Relaxed structures: LaIr2B2N

In LaIr2B2N, one N atom in 5 was replaced by P or S. All runs used one cell of 30 atoms, in which the atoms and the lattice relaxed.

LaIr2B2N (I4/mmm), relaxed in PBEsol (our DFT code):
{"group": "I4/mmm", "cell": {"a": 3.859, "c": 10.13}, "sites": [["B", "4e", 0, 0, 0.3546], ["Ir", "4d", 0, 0.5, 0.25], ["La", "2a", 0, 0, 0], ["N", "2b", 0, 0, 0.5]]}

LaIr2B2N (I4/mmm), relaxed in BEEF-vdW (VASP):
{"group": "I4/mmm", "cell": {"a": 3.926, "c": 10.139}, "sites": [["B", "4e", 0, 0, 0.3548], ["Ir", "4d", 0, 0.5, 0.25], ["La", "2a", 0, 0, 0], ["N", "2b", 0, 0, 0.5]]}

LaIr2B2N (I4/mmm), relaxed in r2SCAN+D3(BJ)+SOC (our DFT code):
{"group": "I4/mmm", "cell": {"a": 3.865, "c": 10.162}, "sites": [["B", "4e", 0, 0, 0.3549], ["Ir", "4d", 0, 0.5, 0.25], ["La", "2a", 0, 0, 0], ["N", "2b", 0, 0, 0.5]]}

LaIr2B2N (I4/mmm), relaxed in HSE06 (our DFT code):
{"group": "I4/mmm", "cell": {"a": 3.885, "c": 10.048}, "sites": [["B", "4e", 0, 0, 0.3533], ["Ir", "4d", 0, 0.5, 0.25], ["La", "2a", 0, 0, 0], ["N", "2b", 0, 0, 0.5]]}

P substituting for N in LaIr2B2N (I4/mmm), 1 in 5, relaxed in r2SCAN (our DFT code):
{"group": "I4/m", "cell": {"a": 8.774, "c": 10.343}, "sites": [["B", "4e", 0, 0, 0.1976], ["B", "16i", 0.1018, 0.6973, 0.3572], ["Ir", "4d", 0, 0.5, 0.25], ["Ir", "16i", 0.1013, 0.2033, 0.2577], ["La", "2b", 0, 0, 0.5], ["La", "8h", 0.1065, 0.6895, 0], ["N", "8h", 0.1072, 0.6916, 0.5], ["P", "2a", 0, 0, 0]]}

P substituting for N in LaIr2B2N (I4/mmm), 1 in 5, relaxed in PBEsol (our DFT code):
{"group": "I4/m", "cell": {"a": 8.709, "c": 10.297}, "sites": [["B", "4e", 0, 0, 0.1947], ["B", "16i", 0.1016, 0.6978, 0.3571], ["Ir", "4d", 0, 0.5, 0.25], ["Ir", "16i", 0.1013, 0.2036, 0.2566], ["La", "2b", 0, 0, 0.5], ["La", "8h", 0.1063, 0.6891, 0], ["N", "8h", 0.1061, 0.694, 0.5], ["P", "2a", 0, 0, 0]]}

P substituting for N in LaIr2B2N (I4/mmm), 1 in 5, relaxed in BEEF-vdW (VASP):
{"group": "I4/m", "cell": {"a": 8.844, "c": 10.344}, "sites": [["B", "4e", 0, 0, 0.1968], ["B", "16i", 0.1015, 0.6975, 0.3578], ["Ir", "4d", 0, 0.5, 0.25], ["Ir", "16i", 0.1014, 0.2035, 0.2571], ["La", "2b", 0, 0, 0.5], ["La", "8h", 0.1056, 0.6906, 0], ["N", "8h", 0.1064, 0.6925, 0.5], ["P", "2a", 0, 0, 0]]}

P substituting for N in LaIr2B2N (I4/mmm), 1 in 5, relaxed in r2SCAN+D3(BJ)+SOC (our DFT code):
{"group": "I4/m", "cell": {"a": 8.722, "c": 10.34}, "sites": [["B", "4e", 0, 0, 0.1958], ["B", "16i", 0.1018, 0.6975, 0.3575], ["Ir", "4d", 0, 0.5, 0.25], ["Ir", "16i", 0.1013, 0.2034, 0.2573], ["La", "2b", 0, 0, 0.5], ["La", "8h", 0.1062, 0.6896, 0], ["N", "8h", 0.1072, 0.6925, 0.5], ["P", "2a", 0, 0, 0]]}

P substituting for N in LaIr2B2N (I4/mmm), 1 in 5, relaxed in HSE06 (our DFT code):
{"group": "I4/m", "cell": {"a": 8.752, "c": 10.262}, "sites": [["B", "4e", 0, 0, 0.1991], ["B", "16i", 0.1018, 0.6974, 0.3564], ["Ir", "4d", 0, 0.5, 0.25], ["Ir", "16i", 0.1012, 0.2031, 0.2569], ["La", "2b", 0, 0, 0.5], ["La", "8h", 0.1072, 0.6889, 0], ["N", "8h", 0.1065, 0.692, 0.5], ["P", "2a", 0, 0, 0]]}

S substituting for N in LaIr2B2N (I4/mmm), 1 in 5, relaxed in r2SCAN (our DFT code):
{"group": "I4/m", "cell": {"a": 8.758, "c": 10.377}, "sites": [["B", "4e", 0, 0, 0.2032], ["B", "16i", 0.1013, 0.6966, 0.3574], ["Ir", "4d", 0, 0.5, 0.25], ["Ir", "16i", 0.1018, 0.2036, 0.2581], ["La", "2b", 0, 0, 0.5], ["La", "8h", 0.1045, 0.6908, 0], ["N", "8h", 0.1061, 0.6915, 0.5], ["S", "2a", 0, 0, 0]]}

S substituting for N in LaIr2B2N (I4/mmm), 1 in 5, relaxed in PBEsol (our DFT code):
{"group": "I4/m", "cell": {"a": 8.694, "c": 10.325}, "sites": [["B", "4e", 0, 0, 0.1992], ["B", "16i", 0.1012, 0.6971, 0.3571], ["Ir", "4d", 0, 0.5, 0.25], ["Ir", "16i", 0.1017, 0.2037, 0.2571], ["La", "2b", 0, 0, 0.5], ["La", "8h", 0.1042, 0.6908, 0], ["N", "8h", 0.1053, 0.6931, 0.5], ["S", "2a", 0, 0, 0]]}

S substituting for N in LaIr2B2N (I4/mmm), 1 in 5, relaxed in BEEF-vdW (VASP):
{"group": "I4/m", "cell": {"a": 8.828, "c": 10.382}, "sites": [["B", "4e", 0, 0, 0.2025], ["B", "16i", 0.1011, 0.6967, 0.358], ["Ir", "4d", 0, 0.5, 0.25], ["Ir", "16i", 0.1018, 0.2037, 0.2577], ["La", "2b", 0, 0, 0.5], ["La", "8h", 0.1038, 0.6915, 0], ["N", "8h", 0.1057, 0.6919, 0.5], ["S", "2a", 0, 0, 0]]}

S substituting for N in LaIr2B2N (I4/mmm), 1 in 5, relaxed in r2SCAN+D3(BJ)+SOC (our DFT code):
{"group": "I4/m", "cell": {"a": 8.709, "c": 10.366}, "sites": [["B", "4e", 0, 0, 0.2012], ["B", "16i", 0.1013, 0.6967, 0.3576], ["Ir", "4d", 0, 0.5, 0.25], ["Ir", "16i", 0.1018, 0.2037, 0.2577], ["La", "2b", 0, 0, 0.5], ["La", "8h", 0.1044, 0.6908, 0], ["N", "8h", 0.1063, 0.692, 0.5], ["S", "2a", 0, 0, 0]]}

S substituting for N in LaIr2B2N (I4/mmm), 1 in 5, relaxed in HSE06 (our DFT code):
{"group": "I4/m", "cell": {"a": 8.73, "c": 10.301}, "sites": [["B", "4e", 0, 0, 0.2033], ["B", "16i", 0.1012, 0.6968, 0.3568], ["Ir", "4d", 0, 0.5, 0.25], ["Ir", "16i", 0.1017, 0.2034, 0.2573], ["La", "2b", 0, 0, 0.5], ["La", "8h", 0.1047, 0.6904, 0], ["N", "8h", 0.1055, 0.6923, 0.5], ["S", "2a", 0, 0, 0]]}
